Relaxed structures: Lu3InO6

In Lu3InO6, a fraction x of the O atoms was replaced by S. Every composition used one cell of 20 atoms with 12 of these sites, and the atoms and the lattice relaxed.

Lu3InS2O4 (P1), relaxed in PBEsol (VASP):
20
Lattice="5.16 3.3573 4.5481 -4.5832 2.8785 4.1141 -0.1217 -5.3404 3.6317" pbc="T T T"
S -0.772 -1.067 4.555
S 1.968 0.682 4.934
O -0.814 2.196 5.135
O 1.084 -3.795 5.419
O -3.858 1.342 5.521
Lu 2.452 -2.021 5.616
Lu 1.032 3.141 5.659
S 3.444 3.983 5.876
O 4.366 -0.596 6.417
Lu -2.377 2.583 6.545
Lu -0.784 -2.949 6.578
O -2.734 -2.031 6.573
In 0.119 0.366 6.602
Lu 3.767 1.418 6.762
O 0.858 -1.563 7.209
S -0.314 4.569 7.231
O 1.588 1.853 7.511
In -4.435 -2.229 7.705
O -1.52 0.929 7.713
Lu 1.709 2.592 9.526

Lu6In2S7O5 (P1), relaxed in PBEsol (VASP):
20
Lattice="5.1362 3.2169 4.098 -4.8277 2.9624 3.8886 -0.062 -6.3481 4.1188" pbc="T T T"
S -1.569 0.134 1.808
S 2.147 -0.267 4.641
S -0.67 -2.021 4.792
S -4.078 1.07 4.792
Lu 1.941 -2.902 5.062
S -0.622 1.806 5.112
O 0.825 -4.716 5.504
Lu -3.198 -1.391 5.545
Lu -2.728 3.035 6.043
Lu 1.071 3.375 6.346
Lu 3.631 0.705 6.5
In 0.051 -0.115 6.627
Lu -0.95 -3.8 6.721
O 4.811 -1.053 6.667
O -2.983 -3.195 6.772
O -2.057 -0.302 7.085
O 1.555 1.442 7.396
S 1.113 -2.102 7.651
In 4.975 -2.712 7.938
S -1.048 -1.293 10.235

Lu6In2S11O (P1), relaxed in PBEsol (VASP):
20
Lattice="5.3571 3.0833 4.4205 -5.4189 3.1211 4.4636 0.0022 -6.217 4.4429" pbc="T T T"
In 0.104 -6.032 4.489
S -1.157 -1.972 5.283
S 2.075 -0.225 5.26
S -1.06 1.978 5.319
S -4.792 1.338 6.03
Lu 2.551 -2.905 6.109
Lu -3.617 -1.075 6.142
S 3.494 3.389 6.062
Lu 0.865 3.728 6.181
O 1.177 -4.696 6.3
In -0.083 0 6.646
S 4.66 -1.402 7.083
Lu 3.591 0.983 7.128
Lu -3.001 2.867 7.111
Lu -0.68 -3.827 7.182
S -1.249 4.745 7.277
S -3.39 -3.372 7.373
S -2.265 0.232 8.01
S 1.201 1.835 8.009
S 1.013 -1.928 8.059

Lu3InS6 (R-3), relaxed in PBEsol (VASP):
{"group": "R-3", "cell": {"a": 11.027, "c": 13.264}, "sites": [["In", "3a", 0, 0, 0], ["In", "3b", 0, 0, 0.5], ["Lu", "18f", 0.0503, 0.2701, 0.2047], ["S", "18f", 0.0174, 0.2106, 0.3984], ["S", "18f", 0.0317, 0.1918, 0.8748]]}
